Relaxed structures: Ag3SO4F

Hydrostatic pressure was applied to Ag3SO4F. The atoms and the lattice relaxed at each pressure.

Ag3SO4F (P-43m), relaxed in PBEsol+D3(BJ) (VASP):
{"group": "P-43m", "cell": {"a": 4.906}, "sites": [["Ag", "3c", 0, 0.5, 0.5], ["F", "1b", 0.5, 0.5, 0.5], ["O", "4e", 0.1753, 0.1753, 0.1753], ["S", "1a", 0, 0, 0]]}

Ag3SO4F (P-43m), at 4 GPa, relaxed in HSE06 (our DFT code):
{"group": "P-43m", "cell": {"a": 4.961}, "sites": [["Ag", "3c", 0, 0.5, 0.5], ["F", "1b", 0.5, 0.5, 0.5], ["O", "4e", 0.1715, 0.1715, 0.1715], ["S", "1a", 0, 0, 0]]}

Ag3SO4F (P-43m), at 4 GPa, relaxed in PBEsol (our DFT code):
{"group": "P-43m", "cell": {"a": 4.887}, "sites": [["Ag", "3c", 0, 0.5, 0.5], ["F", "1b", 0.5, 0.5, 0.5], ["O", "4e", 0.176, 0.176, 0.176], ["S", "1a", 0, 0, 0]]}

Ag3SO4F (P-43m), at 4 GPa, relaxed in r2SCAN (our DFT code):
{"group": "P-43m", "cell": {"a": 4.917}, "sites": [["Ag", "3c", 0, 0.5, 0.5], ["F", "1b", 0.5, 0.5, 0.5], ["O", "4e", 0.1738, 0.1738, 0.1738], ["S", "1a", 0, 0, 0]]}

Ag3SO4F (P-43m), at 4 GPa, relaxed in PBEsol+D3(BJ) (VASP):
{"group": "P-43m", "cell": {"a": 4.839}, "sites": [["Ag", "3c", 0, 0.5, 0.5], ["F", "1b", 0.5, 0.5, 0.5], ["O", "4e", 0.1771, 0.1771, 0.1771], ["S", "1a", 0, 0, 0]]}

Ag3SO4F (P-43m), at 4 GPa, relaxed in HISS (our DFT code):
{"group": "P-43m", "cell": {"a": 4.934}, "sites": [["Ag", "3c", 0, 0.5, 0.5], ["F", "1b", 0.5, 0.5, 0.5], ["O", "4e", 0.1712, 0.1712, 0.1712], ["S", "1a", 0, 0, 0]]}

Ag3SO4F (P-43m), at 8 GPa, relaxed in HSE06 (our DFT code):
{"group": "P-43m", "cell": {"a": 4.889}, "sites": [["Ag", "3c", 0, 0.5, 0.5], ["F", "1b", 0.5, 0.5, 0.5], ["O", "4e", 0.1735, 0.1735, 0.1735], ["S", "1a", 0, 0, 0]]}

Ag3SO4F (P-43m), at 8 GPa, relaxed in PBEsol (our DFT code):
{"group": "P-43m", "cell": {"a": 4.826}, "sites": [["Ag", "3c", 0, 0.5, 0.5], ["F", "1b", 0.5, 0.5, 0.5], ["O", "4e", 0.1776, 0.1776, 0.1776], ["S", "1a", 0, 0, 0]]}

Ag3SO4F (P-43m), at 8 GPa, relaxed in r2SCAN (our DFT code):
{"group": "P-43m", "cell": {"a": 4.855}, "sites": [["Ag", "3c", 0, 0.5, 0.5], ["F", "1b", 0.5, 0.5, 0.5], ["O", "4e", 0.1755, 0.1755, 0.1755], ["S", "1a", 0, 0, 0]]}

Ag3SO4F (P-43m), at 8 GPa, relaxed in PBEsol+D3(BJ) (VASP):
{"group": "P-43m", "cell": {"a": 4.784}, "sites": [["Ag", "3c", 0, 0.5, 0.5], ["F", "1b", 0.5, 0.5, 0.5], ["O", "4e", 0.1785, 0.1785, 0.1785], ["S", "1a", 0, 0, 0]]}

Ag3SO4F (P-43m), at 8 GPa, relaxed in HISS (our DFT code):
{"group": "P-43m", "cell": {"a": 4.867}, "sites": [["Ag", "3c", 0, 0.5, 0.5], ["F", "1b", 0.5, 0.5, 0.5], ["O", "4e", 0.173, 0.173, 0.173], ["S", "1a", 0, 0, 0]]}

Ag3SO4F (P-43m), at 16 GPa, relaxed in HSE06 (our DFT code):
{"group": "P-43m", "cell": {"a": 4.782}, "sites": [["Ag", "3c", 0, 0.5, 0.5], ["F", "1b", 0.5, 0.5, 0.5], ["O", "4e", 0.1764, 0.1764, 0.1764], ["S", "1a", 0, 0, 0]]}

Ag3SO4F (P-43m), at 16 GPa, relaxed in PBEsol (our DFT code):
{"group": "P-43m", "cell": {"a": 4.734}, "sites": [["Ag", "3c", 0, 0.5, 0.5], ["F", "1b", 0.5, 0.5, 0.5], ["O", "4e", 0.1801, 0.1801, 0.1801], ["S", "1a", 0, 0, 0]]}

Ag3SO4F (P-43m), at 16 GPa, relaxed in r2SCAN (our DFT code):
{"group": "P-43m", "cell": {"a": 4.76}, "sites": [["Ag", "3c", 0, 0.5, 0.5], ["F", "1b", 0.5, 0.5, 0.5], ["O", "4e", 0.1779, 0.1779, 0.1779], ["S", "1a", 0, 0, 0]]}

Ag3SO4F (P-43m), at 16 GPa, relaxed in PBEsol+D3(BJ) (VASP):
{"group": "P-43m", "cell": {"a": 4.698}, "sites": [["Ag", "3c", 0, 0.5, 0.5], ["F", "1b", 0.5, 0.5, 0.5], ["O", "4e", 0.1807, 0.1807, 0.1807], ["S", "1a", 0, 0, 0]]}

Ag3SO4F (P-43m), at 16 GPa, relaxed in HISS (our DFT code):
{"group": "P-43m", "cell": {"a": 4.767}, "sites": [["Ag", "3c", 0, 0.5, 0.5], ["F", "1b", 0.5, 0.5, 0.5], ["O", "4e", 0.1758, 0.1758, 0.1758], ["S", "1a", 0, 0, 0]]}
